Relaxed surfaces of BiTaO4 (Pnna)

Miller indices refer to the conventional cell with roughly a = 5.6 Å, b = 11.8 Å, c = 5.0 Å. A slab's termination, or an adsorbate's site, needn't be the most stable one. Unless it was free, the lattice is the bulk crystal's, which may come from another functional.

A (101) slab (20 Bi, 80 O and 20 Ta atoms), relaxed in r2SCAN with the first 44 atoms held:
120
Lattice="7.5417 0 0 0 11.8009 0 0 0 33.3852" pbc="T T F"
Ta 3.322 8.851 13.378
Ta 7.093 8.851 13.378
O 1.543 8.212 13.511
O 5.314 9.489 13.511
O 6.776 7.054 14.177
O 3.005 10.648 14.177
O 6.218 2.312 14.307
O 2.448 3.588 14.307
Bi 1.287 0 14.713
Bi 5.058 5.9 14.713
Bi 4.866 0 14.931
Bi 1.095 5.9 14.931
O 3.705 8.212 15.337
O 7.476 9.489 15.337
O 3.148 1.153 15.468
O 6.919 4.747 15.468
O 0.839 2.312 16.134
O 4.61 3.588 16.134
Ta 2.831 2.95 16.267
Ta 6.602 2.95 16.267
O 5.849 1.153 16.682
O 2.078 4.747 16.682
O 0.78 7.054 16.703
O 4.551 10.648 16.703
Ta 0.027 8.851 17.119
Ta 3.798 8.851 17.119
O 5.79 8.212 17.251
O 2.019 9.489 17.251
O 3.481 7.054 17.917
O 7.252 10.648 17.917
O 2.924 2.312 18.048
O 6.695 3.588 18.048
Bi 5.534 0 18.454
Bi 1.763 5.9 18.454
Bi 1.571 0 18.672
Bi 5.342 5.9 18.672
O 0.41 8.212 19.078
O 4.181 9.489 19.078
O 7.395 1.153 19.208
O 3.624 4.747 19.208
O 5.086 2.312 19.875
O 1.315 3.588 19.875
Ta 3.307 2.95 20.007
Ta 7.078 2.95 20.007
Bi 4.02 0.01 7.532
Bi 0.249 5.891 7.532
O 2.373 1.299 7.718
O 6.143 4.601 7.718
O 2.434 8.154 7.935
O 6.205 9.547 7.935
O 0.006 2.461 8.55
O 3.777 3.439 8.55
Ta 1.926 2.789 8.826
Ta 5.697 3.112 8.826
O 5.126 1.14 8.894
O 1.356 4.761 8.894
O 7.205 6.978 9.197
O 3.434 10.723 9.197
Ta 2.701 8.815 9.544
Ta 6.471 8.886 9.544
O 4.673 8.221 9.869
O 0.902 9.481 9.869
O 2.07 2.175 10.53
O 5.841 3.725 10.53
O 2.365 7.144 10.605
O 6.136 10.558 10.605
Bi 0.644 6.016 11.016
Bi 4.415 11.685 11.016
Bi 4.253 5.986 11.138
Bi 0.482 11.715 11.138
O 6.347 1.165 11.694
O 2.576 4.735 11.694
O 7.02 8.014 11.663
O 3.249 9.687 11.663
O 4.113 2.384 12.364
O 0.342 3.517 12.364
Ta 6.067 2.933 12.547
Ta 2.297 2.967 12.547
O 1.607 1.14 12.929
O 5.378 4.761 12.929
O 4.055 7.061 12.96
O 0.284 10.64 12.96
O 2.574 1.161 20.425
O 6.345 4.74 20.425
O 5.022 7.04 20.456
O 1.251 10.661 20.456
Ta 0.561 8.834 20.838
Ta 4.332 8.868 20.838
O 2.516 8.284 21.021
O 6.287 9.417 21.021
O 7.151 2.114 21.723
O 3.38 3.787 21.723
O 0.282 7.066 21.691
O 4.053 10.636 21.691
Bi 2.376 0.086 22.248
Bi 6.147 5.815 22.248
Bi 5.985 0.116 22.369
Bi 2.214 5.785 22.369
O 4.264 1.243 22.78
O 0.493 4.657 22.78
O 4.559 8.076 22.855
O 0.788 9.626 22.855
O 1.956 2.32 23.516
O 5.727 3.58 23.516
Ta 3.928 2.915 23.841
Ta 0.157 2.985 23.841
O 6.966 1.078 24.189
O 3.195 4.822 24.189
O 1.502 7.04 24.491
O 5.273 10.661 24.491
Ta 4.703 8.689 24.559
Ta 0.932 9.012 24.559
O 6.623 8.362 24.836
O 2.852 9.34 24.836
O 4.195 2.254 25.451
O 0.424 3.647 25.451
O 4.256 7.2 25.667
O 0.485 10.502 25.667
Bi 2.609 5.91 25.853
Bi 6.38 11.791 25.853
